Relaxed structures: Hf2CS2

In Hf2CS2, every S atom was replaced by O, Se or Te. Each began in the structure of Hf2CS2, and the atoms and the lattice relaxed within its symmetry.

Hf2CS2 (I4/mmm), unstable to distortion according to a learned potential, relaxed in LDA (GPAW):
{"group": "I4/mmm", "cell": {"a": 4.291, "c": 10.484}, "sites": [["C", "2b", 0, 0, 0.5], ["Hf", "4c", 0, 0.5, 0], ["S", "4e", 0, 0, 0.1479]]}

Hf2CO2 (I4/mmm), unstable to distortion according to a learned potential, relaxed in r2SCAN+D3(BJ) (VASP):
{"group": "I4/mmm", "cell": {"a": 4.123, "c": 9.023}, "sites": [["C", "2b", 0, 0, 0.5], ["Hf", "4c", 0, 0.5, 0], ["O", "4e", 0, 0, 0.1274]]}

Hf2CO2 (I4/mmm), unstable to distortion according to a learned potential, relaxed in PBE+D3(BJ) (VASP):
{"group": "I4/mmm", "cell": {"a": 4.141, "c": 8.943}, "sites": [["C", "2b", 0, 0, 0.5], ["Hf", "4c", 0, 0.5, 0], ["O", "4e", 0, 0, 0.1297]]}

Hf2CSe2 (I4/mmm), unstable to distortion according to a learned potential, relaxed in PBE+D3(BJ) (VASP):
{"group": "I4/mmm", "cell": {"a": 4.374, "c": 11.198}, "sites": [["C", "2b", 0, 0, 0.5], ["Hf", "4c", 0, 0.5, 0], ["Se", "4e", 0, 0, 0.1541]]}

Hf2CTe2 (I4/mmm), unstable to distortion according to a learned potential, relaxed in PBE+D3(BJ) (VASP):
{"group": "I4/mmm", "cell": {"a": 4.421, "c": 12.583}, "sites": [["C", "2b", 0, 0, 0.5], ["Hf", "4c", 0, 0.5, 0], ["Te", "4e", 0, 0, 0.1576]]}

Hf2CTe2 (I4/mmm), unstable to distortion according to a learned potential, relaxed in LDA (GPAW):
{"group": "I4/mmm", "cell": {"a": 4.375, "c": 12.607}, "sites": [["C", "2b", 0, 0, 0.5], ["Hf", "4c", 0, 0.5, 0], ["Te", "4e", 0, 0, 0.1549]]}

Hf2CSe2 (I4/mmm), held on the lattice of Hf2CS2, relaxed in r2SCAN+D3(BJ) (VASP):
{"group": "I4/mmm", "cell": {"a": 4.323, "c": 10.862}, "sites": [["C", "2b", 0, 0, 0.5], ["Hf", "4c", 0, 0.5, 0], ["Se", "4e", 0, 0, 0.1573]]}

Hf2CSe2 (I4/mmm), held on the lattice of Hf2CS2, relaxed in PBE+D3(BJ) (VASP):
{"group": "I4/mmm", "cell": {"a": 4.33, "c": 10.506}, "sites": [["C", "2b", 0, 0, 0.5], ["Hf", "4c", 0, 0.5, 0], ["Se", "4e", 0, 0, 0.1634]]}
